Relaxed structures: Fm-3m Ag(110) on Im-3 IrP3(110)

4 cells of Ag(110) on 1 of IrP3(110), with [1-11] along [1-1-1]; the film is strained by −1.8% and −1.8% in the plane and +2.0% along its normal. The learned potential PET-MAD placed the film on the substrate, for up to three pairs of terminations. DFT then relaxed up to 6 Å on each side of the interface, with the rest of the substrate held and the rest of the film rigid, and the same atoms of each slab alone.

The interface (Ag32Ir16P48), relaxed in r2SCAN+rVV10:
96
Lattice="6.9451 0 0 -2.315 6.5479 0 0 0 48" pbc="T T F"
Ir 3.526 0.059 7.136
P 2.428 1.898 7.675
P 4.025 3.401 7.749
P 0.107 4.897 8.068
P 5.781 2.177 8.944
P 4.697 0.246 8.952
P -1.263 5.834 9.605
Ir 1.156 1.664 9.662
P 1.376 3.976 9.741
Ir 3.528 4.891 9.703
P 3.256 1.212 10.559
P 4.554 3.036 10.611
P 0.049 4.879 11.299
P 0.033 1.418 11.728
P 3.316 6.042 11.73
Ir 3.473 0 12.539
Ir -1.157 3.274 12.539
P 1.318 0.499 13.328
P 4.599 5.139 13.328
P 4.599 1.659 13.76
P 0.031 3.523 14.549
P 1.318 5.344 14.549
P 3.312 2.569 15.337
P 5.949 0.705 15.413
Ir 1.157 1.637 15.375
Ir 3.473 4.911 15.375
P -1.318 4.478 16.201
P -0.031 6.298 16.201
P 4.661 1.615 16.99
P 0.997 2.775 17.422
P 2.346 4.683 17.422
Ir 3.473 0 18.21
Ir -1.157 3.274 18.21
P 2.284 1.865 18.999
P 3.633 3.773 18.999
P -0.031 4.933 19.431
P 4.661 0.249 20.219
P 5.949 2.07 20.219
Ir 1.157 1.637 21.045
Ir 3.473 4.911 21.045
P -1.318 5.843 21.008
P 1.318 3.979 21.083
P 3.312 1.204 21.872
P 4.599 3.025 21.872
P 0.031 4.889 22.66
P 0.031 1.409 23.092
P 3.312 6.049 23.092
Ir 5.786 3.267 23.882
Ir 1.154 6.543 23.863
P 1.318 0.492 24.693
P 4.601 5.137 24.689
P 4.58 1.664 25.103
P 1.321 5.297 25.818
P 0.028 3.467 25.898
Ir 1.173 1.619 26.748
P 3.285 2.609 26.666
Ir 3.445 4.95 26.716
P 5.917 0.746 26.776
P 0.11 6.178 27.51
P -1.335 4.485 27.575
P 4.601 1.742 28.307
P 1.932 4.878 28.64
P 1.003 2.841 28.807
Ir 5.78 3.282 29.457
Ag 3.017 2.78 30.498
Ag 5.12 0.787 30.625
Ag -1.707 5.878 30.58
Ag 0.771 4.615 30.934
Ag 0.546 1.902 31.864
Ag 2.864 0.409 32.207
Ag 5.242 3.525 32.164
Ag 3.026 5.179 32.256
Ag 5.248 1.119 33.571
Ag 2.877 2.76 33.585
Ag -1.677 6.067 33.602
Ag 0.6 4.386 33.664
Ag 0.591 1.938 35.043
Ag 2.934 0.317 35.092
Ag 5.216 3.574 35.057
Ag 2.935 5.222 35.087
Ag 5.235 1.127 36.539
Ag 2.92 2.764 36.539
Ag 0.605 4.401 36.539
Ag -1.71 6.038 36.539
Ag 2.919 0.306 37.997
Ag 0.605 1.944 37.997
Ag 5.234 3.58 37.997
Ag 2.919 5.217 37.997
Ag 5.234 1.124 39.51
Ag 2.919 2.761 39.51
Ag 0.604 4.398 39.51
Ag -1.711 6.035 39.51
Ag 2.917 0.304 40.883
Ag 0.601 1.942 40.883
Ag 5.231 3.579 40.883
Ag 2.916 5.215 40.883

The strained slab of Fm-3m Ag(110) alone (Ag32), relaxed in r2SCAN+rVV10:
32
Lattice="6.9451 0 0 -2.315 6.5479 0 0 0 24" pbc="T T F"
Ag 5.232 1.103 6.915
Ag 2.92 2.739 6.914
Ag 0.598 4.37 6.915
Ag -1.716 6.006 6.915
Ag 2.917 0.28 8.287
Ag 0.605 1.917 8.287
Ag 5.232 3.555 8.298
Ag 2.915 5.193 8.291
Ag 5.237 1.097 9.807
Ag 2.918 2.731 9.806
Ag 0.606 4.372 9.808
Ag -1.706 6.011 9.811
Ag 2.923 0.279 11.264
Ag 0.606 1.917 11.264
Ag 5.236 3.553 11.262
Ag 2.921 5.19 11.261
Ag 5.236 1.098 12.741
Ag 2.921 2.735 12.741
Ag 0.606 4.372 12.741
Ag -1.709 6.009 12.741
Ag 2.921 0.278 14.199
Ag 0.606 1.915 14.199
Ag 5.236 3.552 14.199
Ag 2.921 5.189 14.199
Ag 5.235 1.095 15.712
Ag 2.92 2.732 15.712
Ag 0.605 4.369 15.712
Ag -1.71 6.006 15.712
Ag 2.918 0.276 17.086
Ag 0.603 1.913 17.086
Ag 5.233 3.55 17.086
Ag 2.918 5.187 17.086
